Relaxed surfaces of HfTi2N3 (C2/m)

Miller indices refer to the conventional cell with roughly a = 5.3 Å, b = 9.2 Å, c = 5.3 Å, beta = 109.5°. A slab's termination, or an adsorbate's site, needn't be the most stable one. Unless it was free, the lattice is the bulk crystal's, which may come from another functional.

A (131) slab (10 Hf, 30 N and 20 Ti atoms), relaxed in r2SCAN:
60
Lattice="6.8694 0 0 -2.7105 8.2419 0 0 0 23.7818" pbc="T T F"
N 3.09 1.028 7.478
N 0.41 2.4 7.5
N 4.501 3.799 7.502
N 1.762 5.095 7.499
N -0.999 6.497 7.497
N 3.191 7.865 7.473
Hf 5.186 1.733 7.581
Hf 1.083 7.172 7.586
Ti 1.061 0.277 7.693
Ti 2.429 3.091 7.689
Ti -0.348 4.481 7.705
Ti 3.898 5.809 7.699
N 1.083 0.297 9.697
Ti 3.144 1.022 9.72
N 5.159 1.689 9.692
Hf 0.378 2.383 9.73
N 2.477 3.052 9.734
Ti 4.502 3.76 9.719
N -0.327 4.467 9.749
Hf 1.778 5.136 9.736
N 3.862 5.824 9.712
Ti -1.005 6.496 9.692
N 1.083 7.219 9.696
Ti 3.176 7.875 9.698
Ti 5.163 1.677 11.846
Hf 1.072 0.316 11.884
N 3.166 1.006 11.851
N 0.373 2.41 11.921
Ti 2.456 3.067 11.891
N 4.54 3.724 11.861
Ti -0.25 4.457 11.936
N 1.747 5.128 11.931
Hf 3.841 5.818 11.898
N -0.921 6.479 11.898
Ti 1.101 7.188 11.891
N 3.124 7.897 11.884
Hf 3.135 0.997 14.046
N 5.239 1.666 14.033
N 2.436 3.082 14.048
N 1.051 0.31 14.07
Ti 0.411 2.374 14.063
Hf 4.535 3.751 14.052
N -0.247 4.445 14.09
Ti 1.769 5.112 14.062
N 3.83 5.837 14.085
Ti -0.973 6.5 14.084
N 1.12 7.156 14.086
Ti 3.207 7.879 14.09
Ti 1.015 0.325 16.083
Ti 5.261 1.653 16.077
Ti 2.484 3.043 16.093
Ti 3.852 5.857 16.089
Hf -0.273 4.401 16.2
Hf 1.119 7.204 16.196
N 3.151 1.038 16.283
N 0.412 2.335 16.28
N 4.503 3.734 16.282
N 1.823 5.106 16.304
N -0.989 6.511 16.309
N 3.202 7.879 16.285

A (10-1) slab (10 Hf, 30 N and 20 Ti atoms), relaxed in r2SCAN:
60
Lattice="6.1434 0 0 0 9.2422 0 0 0 23.7357" pbc="T T F"
N 1.568 0 7.464
N 4.56 0 7.476
N 1.549 3.107 7.49
N 4.589 3.099 7.477
N 1.549 6.135 7.49
N 4.589 6.143 7.477
Hf 0.003 1.566 7.571
Hf 0.003 7.676 7.571
Ti 3.051 1.525 7.681
Ti 0.041 4.621 7.685
Ti 3.033 4.621 7.676
Ti 3.051 7.717 7.681
Ti 1.536 0 9.683
Ti 4.578 0 9.69
N 0.009 1.52 9.677
N 3.036 1.526 9.682
Ti 1.538 3.126 9.696
Hf 4.593 3.085 9.709
N 0.028 4.621 9.728
N 3.026 4.621 9.718
Ti 1.538 6.116 9.696
Hf 4.593 6.157 9.709
N 0.009 7.722 9.677
N 3.036 7.716 9.682
N 1.486 3.089 11.833
N 1.486 6.153 11.833
N 1.464 0 11.868
N 4.636 0 11.868
Hf 3.05 1.533 11.868
Ti 6.122 1.485 11.868
N 4.614 3.089 11.902
Ti 3.05 4.621 11.868
Ti 6.122 4.621 11.868
N 4.614 6.153 11.902
Hf 3.05 7.71 11.868
Ti 6.122 7.757 11.868
Ti 1.522 0 14.045
Hf 1.508 3.085 14.026
Ti 4.562 3.126 14.039
N 3.074 4.621 14.017
N 6.072 4.621 14.007
Ti 4.562 6.116 14.039
Hf 1.508 6.157 14.026
Ti 4.564 0 14.053
N 3.064 1.526 14.053
N 6.091 1.52 14.058
N 3.064 7.716 14.053
N 6.091 7.722 14.058
Ti 3.049 1.525 16.055
Ti 3.068 4.621 16.059
Ti 6.059 4.621 16.051
Ti 3.049 7.717 16.055
Hf 6.097 1.566 16.164
N 4.551 3.107 16.245
N 4.551 6.135 16.245
Hf 6.097 7.676 16.164
N 1.541 0 16.26
N 4.532 0 16.272
N 1.512 3.099 16.259
N 1.512 6.143 16.259

A (131) slab (8 Hf, 24 N and 16 Ti atoms), relaxed in r2SCAN:
48
Lattice="6.8694 0 0 -2.7105 8.2419 0 0 0 21.6066" pbc="T T F"
N 3.086 1.039 7.496
N 0.4 2.41 7.521
N 4.496 3.801 7.532
N 1.756 5.094 7.512
N -0.998 6.504 7.453
N 3.187 7.875 7.5
Hf 5.191 1.739 7.588
Hf 1.075 7.178 7.579
Ti 1.069 0.256 7.688
Ti 2.415 3.091 7.698
Ti -0.374 4.516 7.689
Ti 3.913 5.824 7.693
Ti -1.023 6.495 9.644
N 1.078 0.302 9.67
N 5.156 1.696 9.67
N 2.473 3.055 9.702
N -0.34 4.469 9.719
N 3.849 5.827 9.68
N 1.082 7.227 9.664
Ti 3.146 1.031 9.765
Hf 0.37 2.394 9.754
Ti 4.498 3.757 9.757
Hf 1.767 5.14 9.75
Ti 3.156 7.892 9.787
Ti 5.178 1.674 11.842
Ti 2.457 3.055 11.819
Ti 1.115 7.19 11.85
Hf 1.084 0.311 11.853
N 3.167 1.009 11.937
N 0.376 2.403 11.937
N 4.532 3.72 11.942
N 1.764 5.12 11.927
Hf 3.847 5.807 11.856
N -0.917 6.478 11.888
N 3.14 7.892 11.905
Ti -0.233 4.452 11.963
Ti 0.385 2.449 13.919
Ti 1.701 5.123 13.914
Ti -0.882 6.431 13.918
Ti 3.198 7.856 13.909
Hf 3.133 0.966 14.019
Hf 4.538 3.769 14.027
N 1.054 0.295 14.085
N 5.237 1.666 14.111
N 2.426 3.072 14.107
N 3.857 5.853 14.095
N 1.117 7.146 14.075
N -0.258 4.442 14.154

A (131) slab with H added as an adsorbate (1 H, 8 Hf, 24 N and 16 Ti atoms), relaxed in r2SCAN with the first 24 atoms held:
49
Lattice="6.8694 0 0 -2.7105 8.2419 0 0 0 21.6066" pbc="T T F"
N 3.086 1.039 6.246
N -0.998 6.504 6.203
N 3.187 7.875 6.25
Hf 5.191 1.739 6.338
N 0.4 2.41 6.271
N 4.496 3.801 6.282
N 1.756 5.094 6.262
Hf 1.075 7.178 6.329
Ti 1.069 0.256 6.438
Ti 2.415 3.091 6.448
Ti -0.374 4.516 6.439
Ti 3.913 5.824 6.443
N 1.078 0.302 8.42
N 5.156 1.696 8.42
N 3.849 5.827 8.43
Ti -1.023 6.495 8.394
N 1.082 7.227 8.414
Ti 3.146 1.031 8.515
Hf 0.37 2.394 8.504
N 2.473 3.055 8.452
Ti 4.498 3.757 8.507
N -0.34 4.469 8.469
Hf 1.767 5.14 8.5
Ti 3.156 7.892 8.537
Hf 1.121 0.323 10.623
Ti 5.137 1.642 10.607
Ti 2.493 2.993 10.571
Hf 3.839 5.808 10.607
N -0.918 6.478 10.649
Ti 1.102 7.248 10.606
N 3.172 1 10.677
N 0.381 2.4 10.691
N 4.538 3.717 10.694
Ti -0.226 4.449 10.72
N 1.761 5.118 10.677
N 3.151 7.891 10.66
Ti 0.393 2.46 12.668
Ti 1.706 5.112 12.657
Ti -0.876 6.41 12.674
Ti 3.182 7.85 12.659
N 1.043 0.291 12.818
N 5.234 1.658 12.807
N 2.426 3.066 12.806
Hf 4.53 3.754 12.782
N 3.855 5.845 12.835
N 1.113 7.141 12.794
N -0.259 4.43 12.903
Hf 3.112 0.954 13.059
H 3.169 1.044 14.941

A (10-1) slab (8 Hf, 24 N and 16 Ti atoms), relaxed in r2SCAN:
48
Lattice="6.1434 0 0 0 9.2422 0 0 0 21.5667" pbc="T T F"
N 1.569 0 7.482
N 4.564 0 7.487
N 1.554 3.106 7.501
N 4.592 3.097 7.501
N 1.554 6.136 7.501
N 4.592 6.145 7.501
Hf 0.005 1.567 7.568
Hf 0.005 7.675 7.568
Ti 3.046 1.534 7.679
Ti 0.065 4.621 7.702
Ti 3.028 4.621 7.69
Ti 3.046 7.708 7.679
N 0.014 1.524 9.646
N 3.039 1.518 9.642
N 0.014 7.718 9.646
N 3.039 7.724 9.642
Ti 1.528 0 9.733
Ti 1.54 3.122 9.725
Hf 4.599 3.084 9.74
N 0.034 4.621 9.707
N 3.03 4.621 9.693
Ti 1.54 6.12 9.725
Hf 4.599 6.158 9.74
Ti 4.6 0 9.763
Hf 3.047 1.537 11.826
Ti 6.107 1.499 11.842
Ti 3.047 4.621 11.804
Ti 6.119 4.621 11.834
Hf 3.047 7.705 11.826
Ti 6.107 7.743 11.842
N 1.47 0 11.859
N 4.617 0 11.874
N 1.489 3.097 11.921
N 4.608 3.103 11.924
N 1.489 6.145 11.921
N 4.608 6.139 11.924
Ti 1.438 0 13.865
Ti 4.619 0 13.876
Ti 4.6 3.087 13.888
Ti 4.6 6.156 13.888
Hf 1.498 3.054 13.999
Hf 1.498 6.188 13.999
N 3.055 1.524 14.066
N 6.093 1.515 14.066
N 3.083 4.621 14.079
N 6.077 4.621 14.085
N 3.055 7.718 14.066
N 6.093 7.727 14.066

A (10-1) slab with H added as an adsorbate (1 H, 8 Hf, 24 N and 16 Ti atoms), relaxed in r2SCAN with the first 24 atoms held:
49
Lattice="6.1434 0 0 0 9.2422 0 0 0 21.5667" pbc="T T F"
N 1.569 0 6.232
N 4.564 0 6.237
Hf 0.005 1.567 6.318
N 1.554 3.106 6.251
N 4.592 3.097 6.251
N 1.554 6.136 6.251
N 4.592 6.145 6.251
Hf 0.005 7.675 6.318
Ti 3.046 1.534 6.429
Ti 3.028 4.621 6.44
Ti 3.046 7.708 6.429
Ti 0.065 4.621 6.452
N 0.014 1.524 8.396
N 3.039 1.518 8.392
N 3.03 4.621 8.443
N 0.014 7.718 8.396
N 3.039 7.724 8.392
Ti 1.528 0 8.483
Ti 4.6 0 8.513
Ti 1.54 3.122 8.475
Hf 4.599 3.084 8.49
N 0.034 4.621 8.457
Ti 1.54 6.12 8.475
Hf 4.599 6.158 8.49
Hf 3.046 1.531 10.566
Ti 6.108 1.495 10.59
Ti 0.022 4.668 10.58
Ti 3.022 4.654 10.577
Hf 3.021 7.673 10.599
Ti 6.136 7.699 10.608
N 1.472 9.238 10.62
N 4.619 9.224 10.634
N 1.495 3.098 10.672
N 4.612 3.109 10.678
N 1.49 6.144 10.656
N 4.612 6.139 10.68
Ti 1.434 0.012 12.621
Ti 4.622 0.014 12.621
Ti 4.608 3.067 12.621
Ti 4.619 6.143 12.642
N 3.065 1.529 12.803
N 6.099 1.522 12.808
Hf 1.508 3.066 12.75
N 3.098 4.622 12.786
N 6.087 4.625 12.778
N 3.068 7.719 12.8
N 6.103 7.724 12.783
Hf 1.527 6.207 13.041
H 1.487 6.084 14.923

A (10-1) slab with H added as an adsorbate (1 H, 8 Hf, 24 N and 16 Ti atoms), relaxed in r2SCAN with the first 24 atoms held:
49
Lattice="6.1434 0 0 0 9.2422 0 0 0 21.5667" pbc="T T F"
N 1.569 0 6.232
N 4.564 0 6.237
Hf 0.005 1.567 6.318
N 1.554 3.106 6.251
N 4.592 3.097 6.251
N 1.554 6.136 6.251
N 4.592 6.145 6.251
Hf 0.005 7.675 6.318
Ti 3.046 1.534 6.429
Ti 3.028 4.621 6.44
Ti 3.046 7.708 6.429
Ti 0.065 4.621 6.452
N 0.014 1.524 8.396
N 3.039 1.518 8.392
N 3.03 4.621 8.443
N 0.014 7.718 8.396
N 3.039 7.724 8.392
Ti 1.528 0 8.483
Ti 4.6 0 8.513
Ti 1.54 3.122 8.475
Hf 4.599 3.084 8.49
N 0.034 4.621 8.457
Ti 1.54 6.12 8.475
Hf 4.599 6.158 8.49
N 1.47 0 10.627
N 4.616 0 10.631
Hf 3.028 1.548 10.588
Ti 6.123 1.515 10.604
Ti 0.015 4.621 10.572
Ti 3.034 4.621 10.566
Hf 3.028 7.694 10.588
Ti 6.123 7.727 10.604
N 1.492 3.101 10.714
N 4.614 3.098 10.66
N 1.492 6.141 10.714
N 4.614 6.145 10.66
Ti 1.431 0 12.631
Ti 4.627 0 12.626
Ti 4.611 3.084 12.602
Ti 4.611 6.158 12.602
N 3.162 4.621 12.665
N 6.02 4.621 12.664
N 3.055 1.544 12.823
N 6.107 1.532 12.826
N 3.055 7.699 12.823
N 6.107 7.71 12.826
Hf 1.514 3.107 12.891
Hf 1.514 6.135 12.891
H 1.511 4.621 14.442
